Relaxed structures from a DFT study of these cases:
- MoOCl4 adsorbed on a full inhibitor layer of butanal (bound by butanal → C4H7O* + ½ H2; 5.6 per nm²) on bare TiN(100)
- the reaction [C4H7O]* + MoOCl4 → Cl* + [C4H7O]MoOCl3* at a full inhibitor layer of butanal (bound by butanal → C4H7O* + ½ H2; 5.6 per nm²) on bare TiN(100)
- MoOCl4 adsorbed on a full inhibitor layer of butanal (bound by butanal → C4H7O* + ½ H2; 5.6 per nm²), less one molecule per cell, on bare TiN(100)
- the reaction MoOCl4 → MoOCl3* + Cl* at a full inhibitor layer of butanal (bound by butanal → C4H7O* + ½ H2; 5.6 per nm²), less one molecule per cell, on bare TiN(100)

They can include metastable forms and reference structures, such as a clean host or a free molecule. Learned potentials proposed many of the starting structures, and made any amorphous part.

A slab (C40Cl4H70MoN80O11Ti80), relaxed in r2SCAN+rVV10 with the first 80 atoms held:
286
Lattice="13.3585 0 0 0 13.3585 0 0 0 30" pbc="T T F"
N 0 0 6
N 6.679 0 6
Ti 4.676 0.668 6
Ti 11.355 0.668 6
N 2.672 1.336 6
N 9.351 1.336 6
Ti 0.668 2.004 6
Ti 7.347 2.004 6
N 5.343 2.672 6
N 12.023 2.672 6
Ti 3.34 3.34 6
Ti 10.019 3.34 6
N 1.336 4.008 6
N 8.015 4.008 6
Ti 6.011 4.676 6
Ti 12.691 4.676 6
N 4.008 5.343 6
N 10.687 5.343 6
Ti 2.004 6.011 6
Ti 8.683 6.011 6
N 0 6.679 6
N 6.679 6.679 6
Ti 4.676 7.347 6
Ti 11.355 7.347 6
N 2.672 8.015 6
N 9.351 8.015 6
Ti 0.668 8.683 6
Ti 7.347 8.683 6
N 5.343 9.351 6
N 12.023 9.351 6
Ti 3.34 10.019 6
Ti 10.019 10.019 6
N 1.336 10.687 6
N 8.015 10.687 6
Ti 6.011 11.355 6
Ti 12.691 11.355 6
N 4.008 12.023 6
N 10.687 12.023 6
Ti 2.004 12.691 6
Ti 8.683 12.691 6
Ti 0 0 8.112
Ti 6.679 0 8.112
N 4.676 0.668 8.112
N 11.355 0.668 8.112
Ti 2.672 1.336 8.112
Ti 9.351 1.336 8.112
N 0.668 2.004 8.112
N 7.347 2.004 8.112
Ti 5.343 2.672 8.112
Ti 12.023 2.672 8.112
N 3.34 3.34 8.112
N 10.019 3.34 8.112
Ti 1.336 4.008 8.112
Ti 8.015 4.008 8.112
N 6.011 4.676 8.112
N 12.691 4.676 8.112
Ti 4.008 5.343 8.112
Ti 10.687 5.343 8.112
N 2.004 6.011 8.112
N 8.683 6.011 8.112
Ti 0 6.679 8.112
Ti 6.679 6.679 8.112
N 4.676 7.347 8.112
N 11.355 7.347 8.112
Ti 2.672 8.015 8.112
Ti 9.351 8.015 8.112
N 0.668 8.683 8.112
N 7.347 8.683 8.112
Ti 5.343 9.351 8.112
Ti 12.023 9.351 8.112
N 3.34 10.019 8.112
N 10.019 10.019 8.112
Ti 1.336 10.687 8.112
Ti 8.015 10.687 8.112
N 6.011 11.355 8.112
N 12.691 11.355 8.112
Ti 4.008 12.023 8.112
Ti 10.687 12.023 8.112
N 2.004 12.691 8.112
N 8.683 12.691 8.112
Ti 4.634 0.636 10.229
Ti 11.357 0.65 10.207
N 2.674 1.337 10.245
N 9.351 1.333 10.24
Ti 0.695 1.978 10.217
Ti 7.358 2.031 10.207
N 5.339 2.658 10.233
N 12.022 2.681 10.232
Ti 3.354 3.363 10.22
Ti 9.995 3.376 10.199
N 1.328 4.009 10.233
Ti 6.003 4.674 10.214
Ti 12.671 4.73 10.209
Ti 2.019 6.008 10.218
Ti 8.713 6.004 10.224
N 6.69 6.688 10.244
Ti 4.674 7.348 10.215
N 2.665 8.029 10.243
Ti 0.631 8.679 10.227
Ti 7.363 8.723 10.228
Ti 3.358 10.046 10.229
Ti 6.011 11.321 10.224
Ti 12.682 11.355 10.238
Ti 8.691 12.641 10.219
Ti 2.001 12.679 10.232
N 6.678 13.357 10.242
N 8.006 4.015 10.256
N 4.01 5.348 10.253
N 10.686 5.35 10.27
N 0.001 6.687 10.268
Ti 11.342 7.349 10.25
N 9.348 8.015 10.277
N 5.346 9.344 10.264
N 12.015 9.35 10.277
Ti 10.024 10.008 10.256
N 1.332 10.68 10.267
N 8.023 10.685 10.27
N 4.011 12.019 10.268
N 10.689 12.016 10.26
N 0.002 13.354 10.26
Ti 6.677 0.005 12.21
Ti 9.348 1.344 12.224
Ti 5.331 2.672 12.214
Ti 12.024 2.673 12.194
Ti 1.359 4.018 12.209
Ti 6.66 6.662 12.213
Ti 2.68 8.008 12.215
N 4.687 0.68 12.34
N 11.357 0.712 12.282
Ti 2.648 1.323 12.319
N 0.649 2.041 12.282
N 7.33 1.983 12.301
N 3.335 3.337 12.343
N 10.018 3.316 12.288
N 6.005 4.673 12.295
N 12.704 4.66 12.307
N 2.036 6.006 12.295
N 8.659 5.997 12.289
N 4.672 7.34 12.293
N 11.35 7.324 12.296
N 0.675 8.678 12.299
N 7.336 8.678 12.304
N 3.33 10.008 12.319
N 10.014 10.027 12.308
N 6.035 11.359 12.28
N 12.694 11.369 12.304
N 2.01 12.689 12.303
N 8.678 12.717 12.325
Ti 13.348 0.034 12.39
Ti 1.309 10.719 12.363
Ti 10.717 12.06 12.372
Ti 8 4.001 12.51
Ti 0.01 6.678 12.529
Ti 5.361 9.333 12.542
Ti 4.019 12.005 12.514
Ti 10.683 5.318 12.583
Ti 4.016 5.352 12.574
Ti 9.323 7.991 12.585
Ti 12.012 9.335 12.578
Ti 8.028 10.715 12.631
O 8.016 3.88 14.32
O 0.259 6.529 14.335
O 4.273 12.023 14.337
O 0.26 0.305 14.398
O 10.726 5.193 14.381
O 4.248 5.346 14.394
O 9.209 7.855 14.367
O 5.208 9.229 14.369
O 11.955 9.2 14.353
O 8.01 10.759 14.424
H 8.492 1.283 14.611
C 1.152 1.263 14.722
Cl 10.929 12.4 14.742
H 5.933 13.166 14.787
H 2.802 0.007 14.906
C 2.466 1.036 14.923
H 0.729 2.258 14.874
H 5.553 3.855 14.945
H 3.217 9.235 14.887
Cl 1.14 10.802 14.873
H 0.236 4.626 15.099
H 4.372 1.953 15.188
C 0.69 5.615 15.209
C 5.124 12.548 15.212
H 3.016 3.074 15.281
C 5.028 4.746 15.297
C 4.23 9.111 15.275
C 8.355 3.222 15.419
C 8.606 1.906 15.502
H 6.846 7.776 15.501
C 3.345 2.067 15.558
C 11.152 5.308 15.64
C 8.92 7.553 15.633
C 11.644 9.121 15.64
C 7.76 10.647 15.735
H 11.518 6.306 15.886
H 10.719 9.628 15.901
H 6.75 10.309 15.952
C 7.688 7.543 16.148
C 1.541 5.866 16.209
H 9.795 7.372 16.248
Mo 13.169 12.43 16.231
H 10.891 3.314 16.264
H 8.433 3.863 16.292
H 1.96 6.865 16.298
H 13.322 8.034 16.251
H 9.633 11.267 16.43
C 11.216 4.314 16.536
C 5.015 12.416 16.538
C 5.178 5.151 16.561
C 12.4 8.513 16.562
C 4.439 8.912 16.581
H 8.67 0.189 16.734
H 10.143 1.095 16.717
C 9.053 1.213 16.748
C 8.649 10.907 16.701
H 4.667 6.059 16.872
H 5.461 8.844 16.938
H 4.2 11.807 16.914
H 1.327 3.932 17.028
H 2.964 4.536 17.042
Cl 12.655 1.186 17.125
C 3.34 1.901 17.075
O 12.166 11.469 17.129
H 6.011 0.803 17.229
H 6.077 3.352 17.248
C 1.925 4.83 17.206
H 2.401 9.104 17.169
H 3.641 0.893 17.339
H 6.94 12.699 17.393
H 2.336 2.045 17.475
H 4.02 2.609 17.547
C 5.93 13.103 17.503
C 5.996 4.397 17.563
H 7.025 4.771 17.577
C 7.426 7.376 17.61
C 3.355 8.777 17.595
H 6.521 6.787 17.744
Cl 1.653 12.356 17.652
H 12.849 3.976 17.811
C 11.901 4.522 17.847
H 12.164 5.579 17.933
H 3.234 7.716 17.852
C 8.66 1.904 18.047
H 8.93 5.853 17.961
H 7.173 8.357 18.032
C 12.056 8.527 18.013
H 8.985 2.943 18.071
H 7.579 1.892 18.196
H 11.224 9.218 18.182
C 8.403 10.649 18.151
H 11.706 7.535 18.33
H 7.33 10.523 18.34
C 8.564 6.774 18.421
H 8.872 9.69 18.411
H 9.416 7.453 18.492
H 0.265 9.905 18.621
C 1.787 5.274 18.663
H 3.66 10.611 18.72
H 0.704 8.199 18.757
H 10.042 11.891 18.835
H 9.128 1.407 18.898
H 0.794 5.669 18.876
H 2.513 6.053 18.907
C 13.248 8.915 18.887
C 3.645 9.535 18.888
C 5.444 4.487 18.982
H 8.462 12.663 18.968
C 5.496 12.975 18.957
H 11.029 2.974 19.089
H 4.433 4.083 19.052
C 11.177 4.054 19.106
C 8.99 11.716 19.072
H 4.471 13.319 19.106
H 10.205 4.534 19.229
H 1.969 4.433 19.336
H 5.401 5.528 19.317
H 4.613 9.238 19.302
H 5.544 11.934 19.286
H 8.238 6.548 19.437
H 6.147 0.2 19.611
H 2.88 9.331 19.639
H 6.078 3.938 19.681
H 12.973 8.923 19.943
H 11.781 4.289 19.986
H 8.921 11.408 20.117

A slab (C40Cl4H70MoN80O11Ti80, net moment 1 μB), relaxed in r2SCAN+rVV10 with the first 80 atoms held:
286
Lattice="13.3585 0 0 0 13.3585 0 0 0 30" pbc="T T F"
N 0 0 6
N 6.679 0 6
Ti 4.676 0.668 6
Ti 11.355 0.668 6
N 2.672 1.336 6
N 9.351 1.336 6
Ti 0.668 2.004 6
Ti 7.347 2.004 6
N 5.343 2.672 6
N 12.023 2.672 6
Ti 3.34 3.34 6
Ti 10.019 3.34 6
N 1.336 4.008 6
N 8.015 4.008 6
Ti 6.011 4.676 6
Ti 12.691 4.676 6
N 4.008 5.343 6
N 10.687 5.343 6
Ti 2.004 6.011 6
Ti 8.683 6.011 6
N 0 6.679 6
N 6.679 6.679 6
Ti 4.676 7.347 6
Ti 11.355 7.347 6
N 2.672 8.015 6
N 9.351 8.015 6
Ti 0.668 8.683 6
Ti 7.347 8.683 6
N 5.343 9.351 6
N 12.023 9.351 6
Ti 3.34 10.019 6
Ti 10.019 10.019 6
N 1.336 10.687 6
N 8.015 10.687 6
Ti 6.011 11.355 6
Ti 12.691 11.355 6
N 4.008 12.023 6
N 10.687 12.023 6
Ti 2.004 12.691 6
Ti 8.683 12.691 6
Ti 0 0 8.112
Ti 6.679 0 8.112
N 4.676 0.668 8.112
N 11.355 0.668 8.112
Ti 2.672 1.336 8.112
Ti 9.351 1.336 8.112
N 0.668 2.004 8.112
N 7.347 2.004 8.112
Ti 5.343 2.672 8.112
Ti 12.023 2.672 8.112
N 3.34 3.34 8.112
N 10.019 3.34 8.112
Ti 1.336 4.008 8.112
Ti 8.015 4.008 8.112
N 6.011 4.676 8.112
N 12.691 4.676 8.112
Ti 4.008 5.343 8.112
Ti 10.687 5.343 8.112
N 2.004 6.011 8.112
N 8.683 6.011 8.112
Ti 0 6.679 8.112
Ti 6.679 6.679 8.112
N 4.676 7.347 8.112
N 11.355 7.347 8.112
Ti 2.672 8.015 8.112
Ti 9.351 8.015 8.112
N 0.668 8.683 8.112
N 7.347 8.683 8.112
Ti 5.343 9.351 8.112
Ti 12.023 9.351 8.112
N 3.34 10.019 8.112
N 10.019 10.019 8.112
Ti 1.336 10.687 8.112
Ti 8.015 10.687 8.112
N 6.011 11.355 8.112
N 12.691 11.355 8.112
Ti 4.008 12.023 8.112
Ti 10.687 12.023 8.112
N 2.004 12.691 8.112
N 8.683 12.691 8.112
Ti 4.636 0.637 10.229
Ti 11.357 0.651 10.208
N 2.674 1.337 10.247
N 9.351 1.333 10.24
Ti 0.693 1.981 10.218
Ti 7.357 2.031 10.206
N 5.339 2.658 10.233
N 12.022 2.681 10.233
Ti 3.353 3.363 10.22
Ti 9.996 3.377 10.2
N 1.329 4.01 10.233
Ti 6.003 4.674 10.214
Ti 12.671 4.729 10.21
Ti 2.018 6.008 10.218
Ti 8.712 6.004 10.225
N 6.69 6.688 10.245
Ti 4.673 7.348 10.215
Ti 11.342 7.349 10.249
N 2.665 8.029 10.243
Ti 0.631 8.678 10.227
Ti 7.364 8.723 10.229
Ti 3.36 10.045 10.231
Ti 6.012 11.322 10.225
Ti 12.681 11.355 10.238
Ti 8.691 12.642 10.22
Ti 2.002 12.68 10.233
N 6.678 13.357 10.243
N 8.007 4.015 10.256
N 4.01 5.348 10.254
N 10.686 5.351 10.271
N 0 6.686 10.269
N 9.348 8.015 10.277
N 5.347 9.344 10.265
N 12.015 9.349 10.276
Ti 10.024 10.008 10.257
N 1.332 10.68 10.264
N 8.023 10.685 10.271
N 4.011 12.018 10.268
N 10.689 12.017 10.258
N 0.002 13.354 10.258
Ti 6.678 0.005 12.211
Ti 9.349 1.345 12.225
Ti 5.331 2.671 12.213
Ti 12.023 2.672 12.196
Ti 1.358 4.016 12.211
Ti 6.661 6.664 12.214
Ti 2.68 8.009 12.216
N 4.687 0.68 12.341
N 11.357 0.711 12.287
Ti 2.647 1.321 12.312
N 0.65 2.039 12.289
N 7.33 1.983 12.302
N 3.335 3.336 12.344
N 10.018 3.317 12.288
N 6.006 4.674 12.294
N 12.703 4.661 12.307
N 2.036 6.006 12.295
N 8.659 5.997 12.289
N 4.671 7.34 12.294
N 11.35 7.324 12.297
N 0.676 8.679 12.301
N 7.335 8.678 12.305
N 3.33 10.008 12.32
N 10.015 10.026 12.307
Ti 1.308 10.719 12.343
N 6.035 11.359 12.282
N 12.695 11.367 12.306
N 2.01 12.69 12.308
N 8.678 12.718 12.327
Ti 13.348 0.036 12.372
Ti 10.72 12.06 12.361
Ti 8 4.002 12.508
Ti 0.009 6.68 12.525
Ti 5.361 9.333 12.539
Ti 4.018 12.006 12.511
Ti 10.683 5.319 12.581
Ti 4.015 5.352 12.569
Ti 9.325 7.992 12.582
Ti 12.011 9.334 12.575
Ti 8.028 10.715 12.628
O 8.012 3.885 14.32
O 0.257 6.532 14.335
O 4.266 12.018 14.34
O 0.255 0.287 14.42
O 10.726 5.192 14.382
O 4.243 5.341 14.391
O 9.212 7.855 14.365
O 5.211 9.228 14.37
O 11.958 9.205 14.354
O 8.013 10.76 14.423
H 8.472 1.286 14.61
C 1.152 1.249 14.742
Cl 10.943 12.398 14.753
H 5.953 13.123 14.789
H 0.73 2.246 14.88
H 5.539 3.841 14.94
H 3.218 9.225 14.881
Cl 1.14 10.805 14.9
H 2.801 13.346 14.94
C 2.46 1.016 14.965
H 0.244 4.623 15.09
H 4.369 1.926 15.225
C 0.691 5.617 15.206
C 5.123 12.533 15.214
H 3.017 3.055 15.304
C 5.02 4.736 15.293
C 4.231 9.108 15.273
C 8.348 3.225 15.418
C 8.592 1.908 15.5
H 6.853 7.803 15.5
C 3.341 2.049 15.59
C 11.159 5.299 15.639
C 8.922 7.541 15.628
C 11.64 9.116 15.638
C 7.758 10.647 15.732
H 11.537 6.291 15.887
H 10.705 9.607 15.897
H 6.746 10.314 15.947
C 7.691 7.547 16.144
C 1.536 5.868 16.211
H 9.795 7.335 16.237
Mo 13.202 12.45 16.227
H 10.875 3.309 16.263
H 8.43 3.867 16.29
H 1.95 6.868 16.303
H 13.328 8.046 16.254
H 9.633 11.258 16.432
C 11.216 4.303 16.534
C 5.005 12.417 16.541
C 5.175 5.143 16.555
C 12.399 8.514 16.562
C 4.437 8.911 16.58
H 8.654 0.191 16.734
H 10.126 1.094 16.718
C 9.037 1.215 16.748
C 8.647 10.902 16.701
H 4.669 6.056 16.862
H 5.457 8.845 16.94
H 4.178 11.824 16.917
H 1.326 3.931 17.024
H 2.962 4.537 17.041
Cl 12.642 1.169 17.14
C 3.332 1.899 17.11
O 12.196 11.463 17.098
H 5.995 0.803 17.246
C 1.923 4.829 17.205
H 2.397 9.109 17.167
H 6.064 3.342 17.251
H 3.636 0.894 17.387
H 6.937 12.704 17.379
H 2.327 2.049 17.506
C 5.925 13.098 17.505
H 4.01 2.612 17.576
C 5.989 4.389 17.56
H 7.02 4.757 17.572
C 7.425 7.366 17.604
C 3.35 8.776 17.593
H 6.518 6.777 17.73
Cl 1.645 12.352 17.675
H 12.848 3.946 17.811
C 11.907 4.504 17.844
H 3.222 7.715 17.846
H 12.187 5.557 17.924
H 8.922 5.834 17.943
C 8.644 1.906 18.047
H 7.173 8.342 18.036
C 12.046 8.512 18.012
H 8.973 2.944 18.072
C 8.396 10.641 18.15
H 7.562 1.898 18.192
H 11.205 9.192 18.182
H 11.704 7.514 18.318
H 7.323 10.518 18.336
C 8.56 6.753 18.41
H 8.861 9.68 18.41
H 9.415 7.428 18.487
H 0.237 9.901 18.644
C 1.784 5.268 18.663
H 3.687 10.601 18.724
H 0.695 8.2 18.762
H 10.038 11.872 18.847
H 9.106 1.406 18.899
H 0.792 5.665 18.877
H 2.512 6.044 18.912
C 13.229 8.905 18.896
C 3.643 9.526 18.89
C 5.439 4.49 18.98
H 8.464 12.658 18.961
C 5.51 12.95 18.963
H 11.004 2.981 19.096
H 4.425 4.095 19.054
C 11.176 4.057 19.106
C 8.982 11.706 19.074
H 4.483 13.287 19.128
H 10.214 4.557 19.226
H 1.962 4.425 19.334
H 5.407 5.533 19.309
H 4.601 9.207 19.311
H 5.568 11.908 19.282
H 8.233 6.519 19.425
H 6.163 0.174 19.616
H 2.867 9.337 19.634
H 6.07 3.939 19.681
H 11.784 4.284 19.985
H 12.95 8.898 19.951
H 8.902 11.403 20.119

A slab (C40Cl4H70MoN80O11Ti80), relaxed in r2SCAN+rVV10 with the first 80 atoms held:
286
Lattice="13.3585 0 0 0 13.3585 0 0 0 30" pbc="T T F"
N 0 0 6
N 6.679 0 6
Ti 4.676 0.668 6
Ti 11.355 0.668 6
N 2.672 1.336 6
N 9.351 1.336 6
Ti 0.668 2.004 6
Ti 7.347 2.004 6
N 5.343 2.672 6
N 12.023 2.672 6
Ti 3.34 3.34 6
Ti 10.019 3.34 6
N 1.336 4.008 6
N 8.015 4.008 6
Ti 6.011 4.676 6
Ti 12.691 4.676 6
N 4.008 5.343 6
N 10.687 5.343 6
Ti 2.004 6.011 6
Ti 8.683 6.011 6
N 0 6.679 6
N 6.679 6.679 6
Ti 4.676 7.347 6
Ti 11.355 7.347 6
N 2.672 8.015 6
N 9.351 8.015 6
Ti 0.668 8.683 6
Ti 7.347 8.683 6
N 5.343 9.351 6
N 12.023 9.351 6
Ti 3.34 10.019 6
Ti 10.019 10.019 6
N 1.336 10.687 6
N 8.015 10.687 6
Ti 6.011 11.355 6
Ti 12.691 11.355 6
N 4.008 12.023 6
N 10.687 12.023 6
Ti 2.004 12.691 6
Ti 8.683 12.691 6
Ti 0 0 8.112
Ti 6.679 0 8.112
N 4.676 0.668 8.112
N 11.355 0.668 8.112
Ti 2.672 1.336 8.112
Ti 9.351 1.336 8.112
N 0.668 2.004 8.112
N 7.347 2.004 8.112
Ti 5.343 2.672 8.112
Ti 12.023 2.672 8.112
N 3.34 3.34 8.112
N 10.019 3.34 8.112
Ti 1.336 4.008 8.112
Ti 8.015 4.008 8.112
N 6.011 4.676 8.112
N 12.691 4.676 8.112
Ti 4.008 5.343 8.112
Ti 10.687 5.343 8.112
N 2.004 6.011 8.112
N 8.683 6.011 8.112
Ti 0 6.679 8.112
Ti 6.679 6.679 8.112
N 4.676 7.347 8.112
N 11.355 7.347 8.112
Ti 2.672 8.015 8.112
Ti 9.351 8.015 8.112
N 0.668 8.683 8.112
N 7.347 8.683 8.112
Ti 5.343 9.351 8.112
Ti 12.023 9.351 8.112
N 3.34 10.019 8.112
N 10.019 10.019 8.112
Ti 1.336 10.687 8.112
Ti 8.015 10.687 8.112
N 6.011 11.355 8.112
N 12.691 11.355 8.112
Ti 4.008 12.023 8.112
Ti 10.687 12.023 8.112
N 2.004 12.691 8.112
N 8.683 12.691 8.112
Ti 4.669 0.653 10.217
Ti 11.369 0.658 10.214
N 2.674 1.336 10.22
N 9.356 1.332 10.232
Ti 0.666 1.981 10.202
Ti 7.357 2.025 10.203
N 5.339 2.667 10.237
N 12.022 2.681 10.228
Ti 3.336 3.361 10.2
Ti 10.002 3.362 10.208
N 1.328 4.004 10.248
Ti 6.026 4.665 10.226
Ti 12.694 4.72 10.216
Ti 1.998 6.012 10.223
Ti 8.718 6.028 10.237
Ti 4.666 7.373 10.24
Ti 0.654 8.648 10.239
Ti 7.348 8.715 10.247
Ti 3.372 10.012 10.239
Ti 10.017 9.983 10.235
N 1.342 10.668 10.248
Ti 5.997 11.315 10.224
Ti 12.688 11.355 10.223
N 10.684 12.01 10.237
Ti 1.995 12.684 10.214
Ti 8.678 12.669 10.215
N 0 13.349 10.246
N 6.677 13.353 10.233
N 8.019 4.021 10.265
N 4.012 5.353 10.251
N 10.692 5.353 10.267
N 6.686 6.688 10.262
N 13.357 6.683 10.276
Ti 11.356 7.352 10.254
N 2.668 8.013 10.289
N 9.349 8.015 10.283
N 5.346 9.345 10.279
N 12.024 9.349 10.276
N 8.016 10.688 10.274
N 4.006 12.018 10.265
Ti 6.667 0.013 12.201
Ti 2.665 1.338 12.202
N 0.654 1.975 12.249
Ti 12.031 2.652 12.195
N 3.336 3.318 12.248
N 10.052 3.331 12.243
Ti 6.662 6.684 12.249
Ti 1.332 10.695 12.22
Ti 10.697 12.046 12.219
N 4.678 0.69 12.309
N 11.356 0.675 12.334
Ti 9.349 1.323 12.284
N 7.326 1.98 12.27
Ti 5.338 2.686 12.294
N 6.045 4.683 12.298
N 12.688 4.661 12.289
Ti 4.005 5.308 12.346
N 2.008 5.978 12.293
N 8.676 6.007 12.332
N 4.691 7.343 12.332
N 11.356 7.355 12.305
N 0.682 8.691 12.323
N 7.333 8.691 12.333
N 3.32 10.015 12.333
N 10.022 10.045 12.308
N 6.005 11.38 12.312
N 12.702 11.374 12.307
N 1.988 12.69 12.292
N 8.687 12.712 12.295
Ti 1.337 3.999 12.396
Ti 8.026 3.991 12.428
Ti 2.695 7.96 12.393
Ti 3.998 12.048 12.519
Ti 0.002 0.001 12.567
Ti 10.7 5.334 12.559
Ti 0.004 6.676 12.601
Ti 9.351 8.033 12.614
Ti 12.035 9.357 12.56
Ti 8.019 10.718 12.552
Ti 5.32 9.377 12.655
O 8.283 3.532 14.299
O 4.139 5.003 14.338
O 3.854 12.31 14.328
O 0.035 0.14 14.41
O 10.635 5.261 14.383
O 0.015 6.72 14.385
O 9.369 8.116 14.398
O 12.063 9.541 14.369
O 7.977 10.944 14.378
O 5.179 9.518 14.45
H 8.052 0.831 14.599
Cl 1.349 3.67 14.648
O 2.884 7.401 14.572
C 9.029 1.28 14.715
C 9.174 2.638 14.663
C 5.081 4.097 14.681
H 2.463 0.408 14.794
H 6.071 4.515 14.831
H 6.773 1.932 14.877
H 3.845 2.418 14.948
H 11.027 0.529 15.019
H 12.603 1.949 14.993
C 4.859 2.803 14.959
H 10.147 3.045 14.953
H 2.737 10.035 15.074
H 6.335 11.959 15.084
C 3.317 13.191 15.175
C 13.151 1.068 15.341
H 9.746 12.741 15.329
C 10.031 0.431 15.442
H 8.93 5.818 15.372
C 11.673 10.248 15.433
H 10.61 10.502 15.442
C 7.323 11.573 15.36
C 9.921 5.391 15.504
C 5.974 2.031 15.599
C 0.026 6.981 15.695
C 9.357 8.248 15.733
C 4.702 9.801 15.677
H 5.629 1.024 15.829
Mo 3.572 6.425 15.824
Cl 5.839 6.813 15.836
H 7.39 8.833 15.774
H 13.304 8.038 15.937
C 3.417 10.074 15.921
H 10.306 8.007 16.208
H 0.189 4.997 16.257
C 8.251 8.606 16.388
H 0.181 10.316 16.364
C 12.492 10.596 16.431
C 3.763 13.357 16.424
H 5.459 9.787 16.457
C 0.186 1.009 16.616
H 7.083 3.628 16.573
C 0.112 6.013 16.62
C 7.803 11.685 16.606
C 10.359 5.007 16.708
H 4.561 12.697 16.745
C 6.552 2.713 16.842
H 11.351 4.572 16.778
H 8.771 11.236 16.81
H 0.761 0.145 16.938
C 10.049 0.826 16.914
H 2.5 1.627 16.892
H 10.427 1.844 17.021
Cl 3.155 4.498 17.1
H 2.231 11.357 17.086
H 12.597 2.828 17.16
C 2.792 10.424 17.228
H 9.039 0.807 17.323
C 3.321 1.075 17.348
H 7.267 2.058 17.343
H 4.133 1.803 17.446
H 2.031 9.662 17.437
H 12.375 12.442 17.442
H 6.846 0.013 17.528
H 10.674 0.167 17.508
C 13.319 2.124 17.587
H 5.772 2.981 17.556
H 10.959 11.438 17.628
C 12.053 11.409 17.602
H 0.89 2.699 17.701
H 8.592 5.59 17.735
C 7.079 12.326 17.755
Cl 3.313 7.455 17.878
C 8.071 8.673 17.868
H 6.111 11.834 17.887
C 9.592 5.21 17.97
C 0.067 6.195 18.095
H 12.21 7.985 18.124
H 7.376 9.49 18.091
H 7.543 7.768 18.196
H 8.95 3.166 18.336
H 0.58 8.286 18.287
H 9.853 9.78 18.413
C 3.7 10.561 18.44
H 4.288 11.475 18.395
H 12.668 5.505 18.494
H 1.018 5.847 18.517
H 10.047 8.036 18.508
H 4.38 9.716 18.536
H 10.086 5.992 18.562
C 13.133 7.605 18.568
C 9.345 8.851 18.68
H 2.175 13.208 18.75
C 2.962 0.608 18.757
C 9.499 3.959 18.842
H 0.329 10.881 18.931
H 11.858 1.244 18.951
C 12.858 1.676 18.975
C 12.597 10.955 18.954
H 8.832 12.693 18.993
H 10.496 3.576 19.077
C 7.838 12.248 19.075
H 12.206 9.981 19.245
H 3.829 0.172 19.258
H 0.177 0.927 19.388
H 2.621 1.451 19.36
H 3.103 10.609 19.353
H 7.966 11.213 19.395
H 12.843 2.522 19.665
H 13.034 7.643 19.654
H 9.128 8.878 19.749
H 12.328 11.675 19.731
H 8.993 4.177 19.784
H 7.299 12.776 19.863
